Relaxed structures from a DFT study of an O vacancy near the interface of Al2O3 on Al0.25Ga0.75N(0001)

They can include metastable forms and reference structures, such as a clean host or a free molecule. Learned potentials proposed many of the starting structures, and made any amorphous part.

A periodic cell (Al142Ga112H8N150O157, charge +1, net moment 1 μB), relaxed in HSE06:
569
Lattice="11.037 11.47 0 -11.92 11.47 0 -0.3357 -0.4538 23.5157" pbc="T T T"
N -8.427 12.365 0.034
N 3.049 12.353 0.016
N 5.136 14.648 0.041
N -6.339 14.653 0.042
N 2.54 3.986 0.098
N -0.522 4.786 0.126
N -3.63 5.49 0.065
N 0.799 10.089 0.064
N 2.09 15.468 0.121
N -0.961 16.265 0.136
N -4.063 16.969 0.089
N 0.364 21.552 0.085
N 0.358 1.677 0.21
N 4.71 6.292 0.209
N -4.553 8.594 0.185
N 6.919 8.595 0.191
N -7.524 9.339 0.249
N -0.081 13.152 0.21
N -3.178 13.871 0.176
N 8.283 13.865 0.157
N 4.273 17.762 0.203
N 1.737 7.077 0.278
N -1.434 7.838 0.319
N 3.945 9.329 0.253
N -2.362 10.919 0.326
N 9.116 10.922 0.331
N -5.38 11.639 0.324
N 6.093 11.633 0.322
N 1.298 18.551 0.291
N -1.876 19.314 0.341
Al -6.736 12.929 0.744
Al 4.73 12.928 0.729
Ga 1.745 13.648 0.729
Ga -9.746 13.654 0.742
Ga -4.551 15.192 0.705
Ga 6.905 15.188 0.69
Ga -1.005 2.999 0.762
Ga 1.23 5.251 0.802
Ga -1.906 5.999 0.811
Ga -4.936 6.763 0.777
Ga -8.91 10.617 0.776
Ga 2.564 10.624 0.761
Ga -0.522 11.339 0.811
Ga -1.429 14.477 0.775
Ga -7.6 15.942 0.773
Ga 3.88 15.935 0.767
Ga 0.791 16.724 0.818
Ga -2.338 17.471 0.83
Ga -5.378 18.236 0.788
Al 3.051 19.046 0.848
Ga -0.965 22.804 0.82
Al 3.486 7.577 0.851
Ga 0.355 8.351 0.852
Ga -2.807 9.09 0.897
Ga 8.665 9.094 0.906
Al -5.806 9.837 0.864
Al 5.661 9.837 0.865
Al -3.628 12.188 0.891
Al 7.839 12.186 0.887
Ga -0.084 19.814 0.874
N -0.966 2.968 2.71
N 4.313 4.489 2.726
N -4.957 6.799 2.733
N 6.52 6.798 2.741
N 3.396 7.561 2.735
N -5.819 9.893 2.748
N -8.927 10.671 2.727
N 2.547 10.668 2.721
N -6.75 12.867 2.677
N 4.726 12.864 2.673
N -9.769 13.641 2.706
N 1.71 13.64 2.704
N -1.403 14.442 2.722
N -4.525 15.196 2.695
N 6.953 15.196 2.687
N 3.871 15.962 2.726
N 2.957 19.034 2.734
N 1.241 5.299 2.753
N -1.868 6.012 2.762
N 0.391 8.306 2.792
N -2.754 9.09 2.813
N 8.721 9.09 2.821
N 5.655 9.89 2.75
N -0.533 11.371 2.753
N 10.946 11.369 2.758
N -3.679 12.153 2.766
N 7.797 12.151 2.763
N 0.799 16.773 2.768
N -2.308 17.484 2.779
N -0.049 19.776 2.808
Ga 3.863 9.367 3.349
Al -5.417 11.653 3.343
Al 6.056 11.653 3.339
Al -8.478 12.403 3.343
Al 2.998 12.401 3.338
Ga -6.283 14.667 3.329
Ga 5.193 14.664 3.319
Ga 2.108 15.445 3.35
Ga 0.36 1.696 3.361
Ga 2.548 3.977 3.351
Ga -0.53 4.747 3.378
Ga -3.65 5.502 3.355
Ga 4.75 6.285 3.355
Al 1.68 7.045 3.374
Ga -1.412 7.806 3.381
Ga -4.526 8.578 3.404
Ga 6.948 8.58 3.41
Ga -7.609 9.366 3.353
Ga 0.806 10.115 3.397
Ga -2.316 10.888 3.395
Ga 9.159 10.889 3.398
Ga -0.076 13.166 3.362
Ga -3.185 13.945 3.362
Ga 8.288 13.945 3.355
Ga -0.968 16.218 3.394
Ga -4.09 16.975 3.366
Ga 4.31 17.754 3.351
Al 1.243 18.514 3.383
Ga -1.855 19.277 3.394
Ga 0.366 21.585 3.405
N 6.076 11.648 5.239
N -5.401 11.65 5.243
N 0.311 1.721 5.315
N -2.699 2.476 5.312
N 2.543 3.977 5.299
N -0.552 4.707 5.337
N -3.67 5.544 5.308
N -6.686 6.315 5.309
N 4.792 6.314 5.311
N 1.663 7.035 5.272
N -1.445 7.839 5.33
N -7.64 9.387 5.301
N 3.836 9.387 5.299
N -10.653 10.127 5.348
N 0.823 10.127 5.342
N -2.308 10.84 5.347
N 9.17 10.838 5.348
N -8.516 12.368 5.257
N 2.96 12.367 5.255
N -0.131 13.192 5.318
N -3.14 13.948 5.319
N -6.278 14.686 5.283
N 5.199 14.684 5.277
N 2.1 15.446 5.301
N -4.112 17.014 5.318
N 1.224 18.505 5.28
N -1.887 19.308 5.342
N -4.492 8.563 5.354
N 6.985 8.561 5.359
N -0.994 16.178 5.351
Ga 2.095 2.193 5.945
Al -0.978 2.958 5.942
Ga -4.068 3.734 5.912
Ga 4.319 4.508 5.894
Ga 1.22 5.255 5.947
Ga -1.877 6.027 5.915
Al -4.951 6.806 5.906
Al 6.526 6.806 5.914
Ga -8.05 7.582 5.918
Ga 3.427 7.582 5.915
Ga 0.345 8.328 5.933
Al -2.746 9.086 5.928
Al 8.731 9.085 5.934
Ga -5.847 9.869 5.914
Ga 5.628 9.869 5.913
Al -8.927 10.632 5.925
Al 2.548 10.632 5.923
Ga 7.84 12.15 5.922
Ga -3.635 12.151 5.926
Ga -6.745 12.901 5.903
Ga 4.731 12.899 5.898
Ga 1.654 13.662 5.947
Ga -4.507 15.204 5.923
Ga 3.876 15.977 5.89
Ga -2.318 17.496 5.928
Ga -0.094 19.796 5.941
Ga -0.091 -0.082 5.962
Ga -0.532 11.389 5.963
Al -1.418 14.428 5.951
Ga 0.781 16.723 5.955
N 4.268 4.498 7.833
N -4.948 6.809 7.793
N 6.528 6.807 7.803
N -2.727 9.102 7.824
N 8.749 9.097 7.829
N -8.911 10.609 7.825
N 2.564 10.609 7.824
N 4.715 12.917 7.849
N 3.825 15.968 7.831
N -0.058 -0.052 7.918
N 2.057 2.23 7.922
N -0.983 2.906 7.852
N -4.046 3.702 7.864
N 1.249 5.23 7.922
N -1.864 6.015 7.855
N -8.048 7.624 7.872
N 3.432 7.624 7.869
N 0.346 8.32 7.881
N -5.895 9.879 7.862
N 5.582 9.878 7.86
N -0.501 11.422 7.92
N -3.638 12.179 7.885
N 7.839 12.175 7.879
N -6.761 12.92 7.854
N 1.614 13.699 7.925
N -1.425 14.377 7.862
N -4.487 15.173 7.875
N 0.807 16.697 7.931
N -2.305 17.483 7.869
N -0.094 19.786 7.889
Al -2.736 2.45 8.447
Ga -6.722 6.299 8.411
Ga 4.754 6.299 8.42
Ga -4.518 8.619 8.431
Ga 6.956 8.62 8.438
Ga -6.297 14.71 8.444
Ga 5.181 14.706 8.434
Al 0.327 1.69 8.532
Al 2.57 3.974 8.473
Ga -0.575 4.722 8.491
Ga -3.64 5.525 8.458
Ga 1.676 7.059 8.5
Ga -1.423 7.796 8.498
Al -7.623 9.38 8.47
Al 3.854 9.381 8.466
Ga -10.667 10.095 8.533
Ga 0.806 10.099 8.533
Ga -2.286 10.889 8.496
Ga 9.192 10.886 8.492
Ga -5.42 11.665 8.5
Ga 6.055 11.663 8.497
Ga -8.524 12.392 8.504
Ga 2.952 12.393 8.508
Al -0.114 13.162 8.543
Al -3.175 13.922 8.463
Al 2.128 15.441 8.48
Ga -1.016 16.189 8.508
Ga -4.082 16.995 8.471
Ga 1.236 18.523 8.51
Ga -1.863 19.264 8.506
N -2.713 2.472 10.329
N -6.711 6.28 10.332
N 4.762 6.277 10.344
N -3.151 13.946 10.347
N 2.645 3.987 10.385
N -3.67 5.538 10.407
N -1.42 7.764 10.445
N -4.54 8.698 10.366
N 6.932 8.7 10.374
N -7.626 9.417 10.37
N 3.85 9.418 10.365
N -2.267 10.889 10.443
N 9.213 10.882 10.438
N -6.325 14.747 10.383
N 5.156 14.742 10.371
N 2.205 15.452 10.392
N -4.115 17.01 10.421
N 0.298 1.682 10.484
N -0.609 4.703 10.46
N 1.689 7.038 10.474
N -10.621 10.044 10.499
N 0.846 10.051 10.499
N -5.462 11.679 10.464
N 6.015 11.678 10.459
N -8.552 12.364 10.474
N 2.924 12.364 10.478
N -0.143 13.157 10.496
N -1.051 16.17 10.48
N 1.249 18.497 10.487
N -1.858 19.231 10.455
Ga -4.082 3.719 10.904
Ga 1.226 5.211 10.869
Ga -4.975 6.867 10.949
Ga -4.523 15.19 10.924
Ga 0.787 16.668 10.895
Ga 2.083 2.232 11.036
Al -1.033 2.935 11.009
Al 4.371 4.563 10.998
Ga 6.498 6.87 10.958
Ga -7.985 7.596 10.968
Ga 3.489 7.603 10.967
Ga -2.733 9.112 10.989
Ga 8.743 9.108 10.992
Al -5.881 9.907 10.976
Al 5.588 9.912 10.986
Ga 7.837 12.158 11.041
Ga -6.799 12.987 11.025
Ga 4.679 12.986 11.024
Al -1.47 14.405 11.045
Al 3.936 16.033 10.981
Ga 0.334 8.265 11.136
Al -8.924 10.609 11.111
Al 2.548 10.605 11.109
Ga -3.641 12.162 11.055
Ga 1.64 13.701 11.063
Ga -0.102 19.727 11.146
Ga -1.945 6.015 11.16
Ga -11.982 11.282 11.165
Ga -0.505 11.293 11.179
Ga -2.387 17.482 11.172
H -3.605 12.192 12.595
H 7.886 12.179 12.578
O 1.131 5.016 12.703
O -4.874 7.343 12.716
O 6.589 7.349 12.726
O -6.128 9.896 12.72
O 5.324 9.913 12.729
O 6.883 14.849 12.74
O 4.283 16.228 12.749
O 0.697 16.448 12.726
O -1.087 2.994 12.835
O -7.602 7.474 12.772
O 3.866 7.49 12.773
O -2.414 8.976 12.813
O -7.191 13.49 12.847
O 4.296 13.49 12.846
O -4.604 14.84 12.759
O -7.223 16.217 12.783
O -2.859 20.423 12.815
O -8.874 10.825 12.923
O 2.582 10.792 12.906
O -1.527 14.44 12.875
O 1.882 2.437 12.956
O -2.481 6.125 12.995
O 0.232 7.899 13.039
O -0.25 10.74 12.989
O 1.434 13.889 12.991
O -2.929 17.581 13.01
O -0.674 22.157 12.963
O -0.207 19.34 13.057
Al -3.32 7.663 13.546
Al 0.514 3.556 13.574
Al -6.247 14.845 13.64
Al 5.243 14.859 13.622
Al -3.771 19.116 13.552
Al -2.731 2.871 13.728
Al -6.149 8.272 13.683
Al 5.316 8.302 13.692
Al 0.067 15.01 13.665
Al 3.98 6.058 13.799
Al 0.829 6.398 13.773
Al -7.289 10.704 13.813
Al 4.153 10.739 13.834
Al -3.182 14.315 13.754
Al 3.543 17.503 13.796
Al 0.385 17.83 13.788
Al -0.913 9.212 13.938
Al -1.352 20.653 13.924
Al -8.607 13.615 13.976
Al 2.885 13.626 13.984
Al -10.356 11.164 14.173
Al 1.13 11.16 14.189
O -0.383 5.45 14.615
O -3.26 12.746 14.632
O 8.215 12.758 14.579
O -0.822 16.836 14.612
O 1.962 17.631 14.65
O 2.398 6.17 14.652
O -4.522 8.56 14.747
Al -2.16 5.726 14.781
O 6.962 8.561 14.755
O -7.231 9.288 14.849
O -6.45 11.879 14.828
O 5.096 11.872 14.82
O 3.711 14.992 14.849
Al -2.601 17.173 14.794
O 0.356 0.853 14.914
O -6.374 6.767 14.908
O 5.094 6.788 14.916
O 4.242 9.311 14.869
O -7.783 14.93 14.901
O -2.441 3.965 15.037
O -1.921 7.624 14.985
O 2.655 12.153 14.996
O -2.338 19.069 14.989
O 0.734 9.655 15.126
O -2.018 10.206 15.115
O 9.472 10.184 15.094
O -8.918 12.217 15.058
O -0.014 12.275 15.065
O -5.239 14.372 15.09
O 6.252 14.393 15.08
O -2.912 15.425 15.055
O 0.307 21.162 15.145
Al 9.667 11.906 15.193
O 0.808 3.418 15.304
Al -1.768 11.926 15.256
Al -4.923 12.548 15.433
Al 6.592 12.568 15.424
O 0.39 14.821 15.401
O -3.956 5.849 15.539
O -4.412 17.318 15.555
Al -3.488 9.548 15.832
Al 8.006 9.54 15.834
Al -4.97 7.236 16.001
Al 6.501 7.242 16.006
Al -3.966 4.138 16.18
Al -4.434 15.602 16.184
Al 0.455 2.001 16.332
Al -0.13 4.784 16.308
Al -0.565 16.207 16.33
Al 2.353 6.349 16.423
O -4.256 11.009 16.395
O 7.296 11.025 16.395
Al -7.485 12.23 16.381
Al 4.072 12.218 16.358
Al 1.913 17.802 16.422
Al -7.454 9.006 16.533
Al 4.025 9.027 16.557
Al 0.096 13.397 16.559
Al -7.612 15.28 16.637
Al 3.923 15.32 16.591
O -1.187 1.312 16.699
O -8.971 8.09 16.719
O 2.508 8.1 16.729
O -1.735 5.701 16.818
Al 0.977 9.11 16.772
O -1.624 12.753 16.782
O -2.178 17.168 16.833
Al 0.554 20.582 16.777
O 0.751 6.135 16.915
Al -1.857 7.483 16.903
O 0.304 17.591 16.889
Al -2.276 18.948 16.896
O -3.512 8.184 16.98
O -5.83 12.799 17.04
O 5.72 12.805 17.034
O -3.93 19.656 16.986
O 3.38 13.727 17.14
O -6.178 7.936 17.217
O 5.306 7.943 17.228
O -6.015 15.851 17.244
O 5.504 15.871 17.24
O 3.253 5.106 17.31
O -0.685 8.774 17.302
O -7.562 10.634 17.284
O 3.957 10.657 17.303
O -8.185 13.713 17.294
O 2.839 16.575 17.292
O -1.104 20.241 17.302
O -0.116 3.381 17.508
O -0.663 14.877 17.553
O -2.95 3.694 17.655
O -3.446 15.177 17.674
Al -1.842 2.369 17.935
Al -4.791 11.758 17.922
Al 6.739 11.76 17.922
O 1.057 12.795 18.001
Al -2.327 13.854 17.95
O -9.896 9.763 18.396
O 1.557 9.801 18.36
Al -2.398 5.248 18.55
O -3.457 12.566 18.639
O 8.082 12.566 18.637
Al -2.83 16.717 18.555
Al 2.817 13.699 18.815
O -1.769 7.111 18.864
Al -6.407 7.572 18.94
O -2.184 18.614 18.876
Al 5.064 7.585 18.952
Al -1.21 9.209 18.979
Al -5.977 16.046 19.048
Al -1.651 20.627 18.983
O -5.615 10.705 19.082
O 5.914 10.712 19.082
Al 1.071 11.382 19.101
Al -8.411 13.765 19.078
Al 5.448 16.007 19.06
O 2.155 3.52 19.236
Al 2.921 5.231 19.232
O -2.81 10.022 19.219
O 8.699 10.018 19.24
Al -7.438 10.537 19.177
Al 4.087 10.571 19.214
O -0.644 10.922 19.186
Al -10.388 11.272 19.216
O 1.655 15.053 19.217
Al 2.491 16.671 19.246
O -1.061 22.377 19.163
Al 0.297 3.383 19.325
O 4.663 5.908 19.302
O -7.74 8.705 19.279
O 3.736 8.729 19.264
Al -0.177 14.829 19.335
O 4.211 17.383 19.307
O -0.84 2.023 19.424
O -0.814 4.836 19.435
O 1.687 6.556 19.375
O -8.643 11.984 19.366
O 1.24 18.008 19.371
Al 1.936 8.369 19.526
O 2.95 11.99 19.469
O -1.392 13.536 19.481
O 4.337 14.662 19.534
O -1.279 16.318 19.49
O -3.943 5.104 19.571
Al 9.419 11.844 19.566
Al -2.091 11.858 19.558
O -6.965 14.658 19.618
O -4.365 16.613 19.589
Al 1.508 19.791 19.553
Al -0.192 6.569 19.673
Al -4.391 9.616 19.724
Al 7.111 9.609 19.73
Al -0.626 18.03 19.703
O -4.991 8.02 19.806
O 6.489 8.021 19.815
O 0.111 8.417 19.948
O -0.317 19.888 19.98
O 1.137 11.119 21.018
O -10.344 11.086 21.071
O 0.547 3.544 21.202
O 3.071 5.014 21.157
O -7.549 10.547 21.153
O 3.981 10.527 21.187
O 6.273 13.474 21.22
O 0.098 14.995 21.22
O 2.606 16.499 21.175
O 2.039 8.587 21.345
O -2.618 11.991 21.295
O 8.864 12.003 21.287
O -5.171 13.436 21.28
O -8.507 13.64 21.324
O -0.686 6.262 21.436
O -9.429 8.56 21.366
O 2.959 13.666 21.43
Al 4.778 14.321 21.422
O 5.352 16.146 21.418
O -2.533 3.755 21.468
Al -3.889 5.037 21.512
O -4.259 9.681 21.495
O 7.234 9.681 21.5
Al 2.735 11.84 21.548
Al -6.607 14.344 21.516
O -2.978 15.24 21.495
O -6.099 16.169 21.474
Al -4.31 16.529 21.545
O -1.112 17.749 21.467
O -3.47 6.837 21.602
O -6.656 7.558 21.601
O 4.815 7.557 21.597
O -1.463 9.186 21.617
Al 0.468 9.518 21.632
Al -8.762 11.825 21.625
O -3.905 18.323 21.62
O -1.897 20.659 21.64
Al 2.242 3.547 21.732
Al -0.888 4.456 21.741
Al -1.322 15.931 21.741
Al 0.026 20.936 21.668
Al -4.856 7.991 21.755
Al 6.618 7.998 21.764
Al -3.551 13.503 21.8
Al 7.884 13.504 21.782
Al 1.794 15.019 21.752
Al 4.473 5.814 21.86
Al -7.806 8.921 21.897
Al 3.661 8.922 21.902
Al 4.027 17.278 21.851
Al -1.857 7.448 22.007
Al -2.736 10.387 22.022
Al 8.748 10.395 22.028
Al -2.295 18.923 22.033
H 0.01 1.2 22.707
H -0.427 12.68 22.707
H 1.373 6.655 22.775
H -5.672 11.175 22.816
H 5.786 11.158 22.814
H 0.928 18.118 22.788
